Relaxed structures from a DFT study of the Σ13 (320)[001] symmetric tilt grain boundary in rock-salt HfN

They can include metastable forms and reference structures, such as a clean host or a free molecule. Learned potentials proposed many of the starting structures, and made any amorphous part.

One form of the boundary (38 Hf and 38 N atoms), relaxed in r2SCAN:
76
Lattice="4.5253 0 0 -2.2627 8.1582 0 0 0 24.8021" pbc="T T T"
N -1.131 7.308 0.013
Hf 1.131 7.255 0.008
N 1.131 2.196 0.583
Hf 3.394 2.266 0.597
Hf -1.131 5.399 1.194
N 1.131 5.455 1.253
N 3.394 0.373 1.926
Hf 1.131 0.367 1.966
Hf 1.131 3.55 2.346
N 3.394 3.454 2.436
N -1.131 6.762 3.224
Hf 1.131 6.778 3.433
N 1.131 1.683 3.789
Hf 3.394 1.686 3.828
Hf -1.131 4.837 4.131
N 1.131 4.763 4.131
N 1.131 8.082 5.213
N 3.394 3.029 5.546
Hf 1.131 3.089 5.528
Hf -1.131 7.835 5.72
Hf -1.131 4.749 6.981
N 1.131 4.663 6.984
N 1.131 1.545 7.231
Hf 3.394 1.472 7.153
N -1.131 6.635 7.909
Hf 1.131 6.538 8.002
N 3.394 3.309 8.66
Hf 1.131 3.357 8.707
Hf 1.131 0.259 9.132
N 3.394 0.307 9.216
Hf -1.131 5.326 9.902
N 1.131 5.312 9.853
N 1.131 2.092 10.528
Hf 3.394 2.119 10.514
N -1.131 7.207 11.124
Hf 1.131 7.169 11.132
Hf 1.131 4.042 11.738
N 3.394 4.023 11.728
N 3.394 0.85 12.414
Hf 1.131 0.903 12.409
Hf -1.131 5.892 12.998
N 1.131 5.962 12.984
Hf 3.394 2.759 13.595
N 1.131 2.703 13.654
N -1.131 7.785 14.327
Hf 1.131 7.791 14.367
Hf 1.131 4.609 14.747
N -1.131 4.704 14.837
N 3.394 1.396 15.625
Hf 1.131 1.381 15.834
Hf -1.131 6.472 16.229
N 1.131 6.476 16.19
Hf 3.394 3.321 16.532
N 1.131 3.395 16.532
N 1.131 0.076 17.614
N -1.131 5.129 17.947
Hf 1.131 5.069 17.929
Hf 3.394 0.323 18.121
Hf 3.394 3.409 19.382
N 1.131 3.495 19.385
N 1.131 6.614 19.632
Hf -1.131 6.686 19.554
N 3.394 1.523 20.31
Hf 1.131 1.62 20.403
N -1.131 4.849 21.061
Hf 1.131 4.802 21.108
Hf 1.131 7.899 21.533
N -1.131 7.851 21.617
N 1.131 2.846 22.254
Hf 3.394 2.832 22.303
Hf -1.131 6.039 22.915
N 1.131 6.066 22.929
Hf 1.131 0.989 23.533
N 3.394 0.952 23.525
N -1.131 4.135 24.129
Hf 1.131 4.117 24.139

One form of the boundary (78 Hf and 78 N atoms), relaxed in r2SCAN:
156
Lattice="9.0507 0 0 2.2627 8.1582 0 0 0 25.5422" pbc="T T T"
N 4.498 6.521 0.478
Hf 6.759 6.545 0.475
N 9.026 6.522 0.468
Hf 2.237 6.556 0.493
N 2.237 1.528 1.075
Hf 4.515 1.541 1.094
Hf 9.012 1.524 1.053
N 6.764 1.58 1.128
N 2.238 4.689 1.731
Hf 4.514 4.642 1.785
N 6.76 4.663 1.768
Hf 9.011 4.66 1.76
N 2.234 7.778 2.323
Hf 4.506 7.811 2.319
N 6.763 7.787 2.323
Hf 9.015 7.789 2.297
Hf 2.255 2.807 2.93
N 4.525 2.851 3.034
N 9.017 2.855 2.997
Hf 6.754 2.818 3.12
Hf 2.234 5.913 3.681
N 4.506 5.891 3.682
N 9.018 5.918 3.654
Hf 6.772 5.969 3.674
N 2.23 0.834 4.11
Hf 4.553 0.938 4.112
N 6.768 0.862 4.125
Hf 8.968 0.94 4.088
N 2.222 4.182 4.94
N 6.761 4.17 4.982
Hf 4.584 4.118 5.111
Hf 8.945 4.107 5.142
N 2.257 7.197 5.499
Hf 4.519 7.245 5.512
N 6.784 7.184 5.518
Hf 9.048 7.281 5.5
Hf 2.211 2.233 5.749
N 9.144 2.166 5.779
N 6.805 0.502 7.117
Hf 9.044 0.543 7.134
Hf 4.559 0.559 7.135
Hf 2.273 5.304 7.137
N 4.534 5.488 7.132
Hf 6.801 5.485 7.117
N 9.059 5.481 7.132
N 2.261 0.516 7.153
Hf 6.824 2.249 8.327
N 4.589 2.246 8.398
N 9.06 2.216 8.487
Hf 2.313 2.285 8.515
N 2.275 7.249 8.825
Hf 4.545 7.24 8.767
Hf 9.06 7.203 8.78
N 6.803 7.259 8.779
Hf 9.065 4.161 9.311
Hf 4.569 4.131 9.376
N 2.298 4.239 9.371
N 6.813 4.189 9.367
N 6.812 0.985 10.083
N 2.28 0.882 10.172
Hf 4.555 0.993 10.215
Hf 9.075 0.987 10.241
Hf 6.816 5.976 10.62
Hf 2.281 5.987 10.656
N 4.55 6 10.702
N 9.076 5.981 10.707
N 4.564 2.912 11.335
N 9.073 2.924 11.335
Hf 2.298 2.877 11.397
Hf 6.81 2.883 11.385
N 2.285 7.841 12.001
N 6.812 7.828 12.001
Hf 4.548 7.873 11.996
Hf 9.074 7.884 11.973
Hf 4.554 4.73 12.598
Hf 9.073 4.748 12.604
N 2.291 4.753 12.615
N 6.81 4.759 12.597
N 2.287 1.636 13.239
Hf 4.554 1.613 13.246
N 6.816 1.637 13.249
Hf 9.076 1.602 13.264
Hf 2.301 6.634 13.824
N 9.076 6.63 13.846
N 4.549 6.578 13.899
Hf 6.799 6.617 13.865
Hf 2.302 3.498 14.531
N 4.553 3.495 14.539
N 9.075 3.469 14.502
Hf 6.799 3.517 14.556
Hf 6.807 0.348 15.09
Hf 2.299 0.369 15.068
N 4.55 0.371 15.094
N 9.079 0.38 15.094
Hf 9.058 5.351 15.701
N 2.296 5.304 15.768
N 6.788 5.307 15.805
Hf 4.56 5.34 15.891
N 2.295 2.24 16.425
Hf 4.542 2.189 16.445
Hf 9.08 2.245 16.452
N 6.808 2.267 16.453
Hf 2.345 7.218 16.859
Hf 6.76 7.22 16.883
N 4.545 7.296 16.896
N 9.083 7.324 16.881
N 9.092 3.976 17.711
N 4.552 3.988 17.753
Hf 6.729 4.04 17.882
Hf 2.369 4.051 17.913
Hf 2.265 0.878 18.271
Hf 6.794 0.913 18.283
N 4.53 0.974 18.289
N 9.056 0.961 18.271
Hf 9.102 5.926 18.52
N 2.169 5.992 18.55
N 2.255 2.677 19.903
Hf 4.512 2.673 19.888
N 6.78 2.67 19.903
Hf 9.041 2.854 19.908
Hf 2.269 7.616 19.906
Hf 6.754 7.599 19.906
N 9.053 7.642 19.924
N 4.508 7.656 19.888
Hf 4.49 5.909 21.098
N 6.724 5.912 21.169
N 2.253 5.942 21.259
Hf 9 5.873 21.286
Hf 6.769 0.918 21.538
N 4.511 0.899 21.55
N 9.038 0.909 21.596
Hf 2.253 0.955 21.551
N 9.016 3.919 22.142
Hf 2.248 3.998 22.082
N 4.5 3.969 22.138
Hf 6.744 4.027 22.147
N 4.501 7.173 22.854
N 9.033 7.276 22.943
Hf 2.238 7.171 23.012
Hf 6.759 7.165 22.986
Hf 4.497 2.182 23.391
Hf 9.032 2.171 23.427
N 2.237 2.177 23.478
N 6.764 2.158 23.473
N 2.24 5.234 24.106
N 6.749 5.247 24.107
Hf 4.504 5.276 24.157
Hf 9.016 5.281 24.168
Hf 2.239 0.274 24.744
N 4.502 0.33 24.772
Hf 6.765 0.285 24.768
N 9.028 0.317 24.772
Hf 2.24 3.411 25.375
N 4.503 3.399 25.369
Hf 6.759 3.428 25.369
N 9.023 3.405 25.386

One form of the boundary (78 Hf and 78 N atoms), relaxed in r2SCAN:
156
Lattice="9.0507 0 0 -2.2627 8.1582 0 0 0 25.7617" pbc="T T T"
N 3.392 7.608 -0.002
N 1.131 2.614 0.619
Hf 3.409 2.578 0.64
N 5.658 2.593 0.622
Hf 7.905 2.592 0.635
Hf -1.125 5.748 1.192
Hf 3.389 5.741 1.197
N 1.131 5.769 1.214
N 5.659 5.78 1.235
Hf 1.134 0.735 1.901
N 3.397 0.718 1.877
Hf 5.654 0.722 1.914
N 7.917 0.724 1.869
N 3.391 3.832 2.464
N 7.921 3.835 2.461
Hf 1.133 3.879 2.498
Hf 5.653 3.863 2.485
Hf 1.135 6.999 3.088
Hf 5.655 7.003 3.076
N -1.126 7.061 3.144
N 3.391 7.058 3.147
N 1.131 1.946 3.785
N 5.658 1.948 3.803
Hf 3.386 1.972 3.834
Hf 7.93 1.978 3.826
Hf -1.118 5.145 4.253
Hf 3.382 5.14 4.262
N 5.661 5.061 4.299
N 1.129 5.17 4.405
N 3.4 0.177 5.098
N 7.917 0.209 5.095
Hf 1.146 0.191 5.283
Hf 5.643 0.198 5.32
Hf 1.124 3.267 5.623
N 3.389 3.248 5.674
N 7.923 3.243 5.671
Hf 5.665 3.286 5.654
N -1.106 6.366 6.035
N 3.371 6.373 6.023
Hf 5.668 6.427 5.984
Hf 1.122 6.435 6.245
N 1.102 1.518 7.139
N 5.687 1.515 7.143
Hf 3.383 1.491 7.295
Hf 7.933 1.321 7.353
N 1.128 4.602 7.388
N 5.664 4.614 7.365
Hf -1.104 4.665 7.388
Hf 3.363 4.668 7.392
N -1.231 6.209 8.786
N 3.502 6.221 8.784
Hf 5.661 6.325 8.792
Hf 5.625 3.042 8.941
Hf 1.156 3.08 8.95
N 7.919 3.096 9.018
N 3.39 3.176 9.021
Hf -1.035 8.08 9.614
Hf 3.304 8.082 9.617
N 7.92 0.057 9.661
N 5.659 4.857 10.427
Hf -1.034 4.962 10.449
Hf 3.299 4.953 10.432
N 1.133 4.859 10.46
Hf 3.393 1.753 10.787
N 1.108 1.818 10.938
N 5.682 1.822 10.928
Hf 7.924 1.808 10.87
N -1.142 6.84 11.596
Hf 1.13 6.815 11.639
N 3.409 6.837 11.592
Hf 5.66 6.86 11.671
N 3.397 3.633 12.217
Hf 5.641 3.651 12.234
N 7.919 3.665 12.239
Hf 1.147 3.619 12.274
Hf 1.166 0.518 12.816
Hf 5.622 0.521 12.816
N 3.396 0.55 12.879
N 7.914 0.567 12.855
N 5.657 5.544 13.5
Hf -1.117 5.566 13.516
N 1.13 5.565 13.503
Hf 3.379 5.58 13.52
N 1.129 2.378 14.116
Hf 3.399 2.417 14.078
N 5.657 2.389 14.095
Hf 7.913 2.41 14.073
N -1.129 7.434 14.75
Hf 1.134 7.436 14.795
N 3.391 7.44 14.757
Hf 5.654 7.423 14.782
N -1.133 4.323 15.342
N 3.397 4.326 15.345
Hf 1.135 4.295 15.366
Hf 5.655 4.279 15.379
N 3.397 1.1 16.028
N 7.914 1.097 16.025
Hf 1.133 1.155 15.957
Hf 5.653 1.159 15.969
Hf -1.142 6.181 16.707
N 1.13 6.211 16.684
Hf 3.402 6.187 16.715
N 5.657 6.212 16.666
Hf 3.406 3.018 17.143
Hf 7.906 3.013 17.134
N 1.127 3.097 17.18
N 5.659 2.988 17.286
N -1.129 7.949 17.976
N 3.388 7.981 17.979
Hf 1.145 7.96 18.201
Hf 5.642 7.967 18.164
Hf 1.123 4.872 18.535
Hf 5.664 4.891 18.504
N -1.135 4.915 18.552
N 3.399 4.91 18.555
Hf 1.12 1.731 18.865
N 3.417 1.785 18.903
N 7.894 1.793 18.915
Hf 5.666 1.724 19.125
N 1.101 6.643 20.024
N 5.686 6.64 20.02
N 1.124 3.544 20.246
Hf 3.405 6.667 20.176
Hf -1.145 6.837 20.234
Hf 3.425 3.491 20.273
Hf 7.892 3.493 20.269
N 5.66 3.556 20.269
Hf 1.127 1.833 21.673
N 3.286 1.937 21.665
N 8.019 1.949 21.666
Hf 1.163 5.116 21.822
Hf 5.632 5.078 21.83
N 3.398 4.982 21.902
N -1.131 5.063 21.899
Hf 3.484 0.076 22.498
Hf 7.823 0.078 22.495
N -1.132 8.101 22.542
Hf 3.489 3.205 23.313
Hf 7.822 3.196 23.33
N 1.129 3.302 23.308
N 5.655 3.299 23.341
Hf 3.395 6.405 23.668
Hf -1.136 6.35 23.751
N 1.106 6.336 23.809
N 5.68 6.34 23.819
N 3.379 1.321 24.473
Hf 5.658 1.343 24.52
N 7.93 1.318 24.477
Hf 1.128 1.298 24.552
N -1.131 4.493 25.12
Hf 1.147 4.507 25.115
N 3.391 4.525 25.098
Hf 5.641 4.539 25.155
N -1.126 7.591 25.736
Hf 1.166 7.637 25.697
Hf 5.622 7.64 25.697

One form of the boundary (40 Hf and 40 N atoms), relaxed in r2SCAN:
80
Lattice="4.5253 0 0 -2.2627 8.1582 0 0 0 26.068" pbc="T T T"
N 1.131 2.174 0.627
Hf 3.394 2.201 0.694
Hf -1.131 5.331 1.106
N 1.131 5.324 1.17
N 3.394 0.369 1.889
Hf 1.131 0.351 2.005
Hf 1.131 3.459 2.529
N 3.394 3.479 2.541
N -1.131 6.573 2.893
Hf 1.131 6.59 2.913
Hf 3.394 1.569 3.944
N 1.131 1.692 4.024
Hf -1.131 4.918 4.258
N 1.131 4.851 4.308
Hf 1.131 0.384 5.848
N 3.394 0.505 5.848
N 3.394 3.308 5.848
Hf 1.131 3.369 5.848
N -1.131 6.448 5.848
Hf 1.131 6.573 5.848
Hf -1.131 4.918 7.439
N 1.131 4.851 7.389
N 1.131 1.692 7.673
Hf 3.394 1.569 7.753
N -1.131 6.573 8.803
Hf 1.131 6.59 8.783
Hf 1.131 3.459 9.167
N 3.394 3.479 9.155
Hf 1.131 0.351 9.691
N 3.394 0.369 9.808
N 1.131 5.324 10.527
Hf -1.131 5.331 10.59
Hf 3.394 2.201 11.002
N 1.131 2.174 11.069
N -1.131 7.231 11.731
Hf 1.131 7.247 11.766
N -1.131 4.079 12.365
Hf 1.131 4.079 12.365
Hf 1.131 0.911 12.964
N 3.394 0.928 13
Hf -1.131 5.957 13.728
N 1.131 5.984 13.661
Hf 3.394 2.827 14.14
N 1.131 2.834 14.204
N -1.131 7.789 14.923
Hf 1.131 7.807 15.039
N -1.131 4.679 15.575
Hf 1.131 4.699 15.563
Hf 1.131 1.568 15.947
N 3.394 1.585 15.927
Hf -1.131 6.589 16.978
N 1.131 6.466 17.058
Hf 3.394 3.24 17.292
N 1.131 3.307 17.342
Hf 1.131 1.585 18.882
N 3.394 1.711 18.882
Hf 1.131 4.789 18.882
N -1.131 4.85 18.882
N -1.131 7.653 18.882
Hf 1.131 7.775 18.882
N 1.131 3.307 20.423
Hf 3.394 3.24 20.473
N 1.131 6.466 20.707
Hf -1.131 6.589 20.787
Hf 1.131 1.568 21.817
N 3.394 1.585 21.837
N -1.131 4.679 22.189
Hf 1.131 4.699 22.201
Hf 1.131 7.807 22.725
N -1.131 7.789 22.842
N 1.131 2.834 23.561
Hf 3.394 2.827 23.624
Hf -1.131 5.957 24.036
N 1.131 5.984 24.103
Hf 1.131 0.911 24.8
N 3.394 0.928 24.765
N -1.131 4.079 25.399
Hf 1.131 4.079 25.399
N -1.131 7.231 26.034
Hf 1.131 7.247 25.998

One form of the boundary (38 Hf and 38 N atoms), relaxed in r2SCAN:
76
Lattice="4.5253 0 0 -2.2627 8.1582 0 0 0 25.274" pbc="T T T"
N -1.217 7.447 0.011
N 1.051 2.338 0.601
Hf 3.308 2.409 0.663
Hf -1.213 5.54 1.198
N 1.048 5.612 1.292
N 3.312 0.537 1.876
Hf 1.052 0.528 1.982
Hf 1.046 3.641 2.446
N 3.306 3.663 2.531
N -1.213 6.833 3.11
Hf 1.046 6.801 3.134
N 1.078 1.823 3.814
Hf 3.341 1.813 3.877
N 1.015 4.889 4.224
Hf -1.234 5.043 4.304
Hf 1.023 0.055 5.482
N 3.356 3.214 5.63
Hf 1.091 3.147 5.655
N -1.599 6.307 5.962
N 1.103 4.638 7.246
Hf -1.101 4.683 7.226
Hf 3.419 1.548 7.319
N 1.168 1.66 7.373
Hf 1.339 6.697 7.743
N -1.039 6.398 8.502
Hf 1.172 3.291 8.92
N 3.439 3.286 8.902
Hf 1.228 0.194 9.177
N 3.489 0.155 9.362
N 1.205 5.135 10.191
Hf -1.053 5.182 10.239
N 1.209 1.953 10.727
Hf 3.465 1.993 10.701
N -1.049 7.07 11.347
Hf 1.213 7.009 11.355
N -1.05 3.865 12.001
Hf 1.213 3.852 12.068
Hf 1.215 0.732 12.59
N 3.479 0.711 12.648
N 1.211 5.821 13.238
Hf -1.045 5.75 13.3
Hf 3.476 2.618 13.835
N 1.215 2.547 13.929
N -1.05 7.621 14.513
Hf 1.211 7.63 14.619
Hf 1.217 4.517 15.083
N -1.043 4.495 15.168
N 3.476 1.325 15.747
Hf 1.217 1.357 15.771
Hf -1.078 6.345 16.514
N 1.185 6.336 16.451
Hf 3.496 3.115 16.941
N 1.247 3.269 16.861
Hf 1.24 8.103 18.119
N -1.093 4.944 18.267
Hf 1.172 5.011 18.292
N 3.862 1.851 18.599
N 1.16 3.52 19.883
Hf 3.363 3.476 19.863
N 1.095 6.498 20.01
Hf -1.156 6.61 19.956
Hf 0.924 1.461 20.38
N 3.302 1.76 21.139
N -1.176 4.872 21.539
Hf 1.091 4.867 21.557
Hf 1.035 7.964 21.814
N -1.226 8.003 21.999
N 1.057 3.023 22.828
Hf 3.315 2.976 22.876
Hf -1.202 6.165 23.338
N 1.053 6.206 23.364
Hf 1.05 1.149 23.992
N 3.312 1.088 23.984
N 3.313 4.293 24.638
Hf 1.05 4.306 24.705
Hf 1.048 7.426 25.227

The cleaved cell (38 Hf and 38 N atoms, net moment 1.5 μB), relaxed in r2SCAN with forces of up to 0.11 eV/Å left:
76
Lattice="4.5253 0 0 -2.2627 8.1582 0 0 0 37.8021" pbc="T T F"
N 1.135 4.743 6.511
Hf -1.128 4.771 6.668
N -1.128 6.603 7.633
Hf 1.135 6.537 7.816
Hf 1.135 3.454 8.3
N 3.397 3.473 8.265
Hf 1.135 0.226 8.938
N 3.397 0.262 8.971
N 1.135 5.312 9.542
Hf -1.128 5.339 9.633
Hf 3.397 2.16 10.027
N 1.135 2.139 10.196
N -1.128 7.256 10.827
Hf 1.135 7.174 10.879
Hf 1.135 4.056 11.373
N 3.397 3.981 11.461
Hf 1.135 0.925 12.091
N 3.397 0.9 12.066
Hf -1.128 5.933 12.677
N 1.135 5.95 12.71
N 1.135 2.763 13.316
Hf 3.397 2.751 13.312
N -1.128 7.823 14.013
Hf 1.135 7.806 14.081
N -1.128 4.717 14.506
Hf 1.135 4.655 14.469
N 3.397 1.426 15.306
Hf 1.135 1.399 15.538
Hf -1.128 6.481 15.901
N 1.135 6.527 15.923
Hf 3.397 3.343 16.235
N 1.135 3.408 16.225
N 1.135 0.089 17.422
Hf 3.397 0.213 17.438
N -1.128 5.142 17.638
Hf 1.135 5.082 17.631
Hf 3.397 3.426 19.085
N 1.135 3.514 19.074
Hf -1.128 6.692 19.22
N 1.135 6.665 19.3
N 3.397 1.555 20.029
Hf 1.135 1.684 20.142
N -1.128 4.876 20.716
Hf 1.135 4.819 20.809
Hf 1.135 7.939 21.237
N -1.128 7.879 21.254
N 1.135 2.878 21.965
Hf 3.397 2.904 22.022
Hf -1.128 6.068 22.573
N 1.135 6.094 22.605
Hf 1.135 1.015 23.203
N 3.397 1.006 23.216
Hf 1.135 4.155 23.821
N -1.128 4.186 23.883
N -1.128 7.318 24.493
Hf 1.135 7.289 24.455
N 1.135 2.263 25.058
Hf 3.397 2.28 25.118
Hf -1.128 5.443 25.747
N 1.135 5.425 25.759
N 3.397 0.347 26.342
Hf 1.135 0.407 26.381
Hf 1.135 3.511 26.934
N 3.397 3.594 26.967
N -1.128 6.66 27.626
Hf 1.135 6.672 27.767
N 1.135 1.644 28.249
Hf 3.397 1.685 28.17
N 1.135 4.771 28.83
Hf -1.128 4.717 28.86
Hf -1.128 7.966 29.5
N 1.135 7.98 29.536
Hf 1.135 2.882 29.979
N 3.397 2.952 30.169
Hf 3.397 1.123 31.135
N 1.135 1.093 31.291

The cleaved cell (38 Hf and 38 N atoms, net moment 1.5 μB), relaxed in r2SCAN under constraints:
76
Lattice="4.5253 0 0 -2.2627 8.1582 0 0 0 37.8021" pbc="T T F"
N 1.131 4.711 6.51
Hf -1.131 4.741 6.664
N -1.131 6.57 7.624
Hf 1.131 6.513 7.812
Hf 1.131 3.428 8.301
N 3.394 3.451 8.279
Hf 1.131 0.194 8.931
N 3.394 0.245 8.954
N 1.131 5.268 9.544
Hf -1.131 5.322 9.628
Hf 3.394 2.121 10.036
N 1.131 2.118 10.199
N -1.131 7.23 10.843
Hf 1.131 7.151 10.861
Hf 1.131 4.031 11.394
N 3.394 3.966 11.425
N 3.394 0.85 12.108
Hf 1.131 0.903 12.103
Hf -1.131 5.892 12.692
N 1.131 5.962 12.678
N 1.131 2.703 13.348
Hf 3.394 2.759 13.289
N -1.131 7.785 14.021
Hf 1.131 7.791 14.061
Hf 1.131 4.609 14.441
N -1.131 4.704 14.531
N 3.394 1.396 15.319
Hf 1.131 1.381 15.528
Hf -1.131 6.472 15.923
N 1.131 6.476 15.884
Hf 3.394 3.321 16.226
N 1.131 3.395 16.226
N 1.131 0.076 17.308
N -1.131 5.129 17.641
Hf 1.131 5.069 17.623
Hf 3.394 0.323 17.815
Hf 3.394 3.409 19.076
N 1.131 3.495 19.079
Hf -1.131 6.686 19.248
N 1.131 6.614 19.326
N 3.394 1.523 20.004
Hf 1.131 1.62 20.097
N -1.131 4.849 20.754
Hf 1.131 4.802 20.802
Hf 1.131 7.899 21.227
N -1.131 7.851 21.311
N 1.131 2.846 21.948
Hf 3.394 2.832 21.997
Hf -1.131 6.039 22.609
N 1.131 6.066 22.623
Hf 1.131 0.989 23.227
N 3.394 0.952 23.219
N -1.131 4.135 23.823
Hf 1.131 4.117 23.833
Hf 1.131 7.245 24.478
N -1.131 7.286 24.506
N 1.131 2.218 25.066
Hf 3.394 2.262 25.114
Hf -1.131 5.399 25.747
N 1.131 5.397 25.767
N 3.394 0.326 26.344
Hf 1.131 0.365 26.388
Hf 1.131 3.481 26.915
N 3.394 3.554 26.98
N -1.131 6.623 27.63
Hf 1.131 6.637 27.772
N 1.131 1.619 28.246
Hf 3.394 1.645 28.185
N 1.131 4.723 28.826
Hf -1.131 4.682 28.864
Hf -1.131 7.929 29.508
N 1.131 7.931 29.545
Hf 1.131 2.847 29.987
N 3.394 2.924 30.179
Hf 3.394 1.086 31.136
N 1.131 1.058 31.292
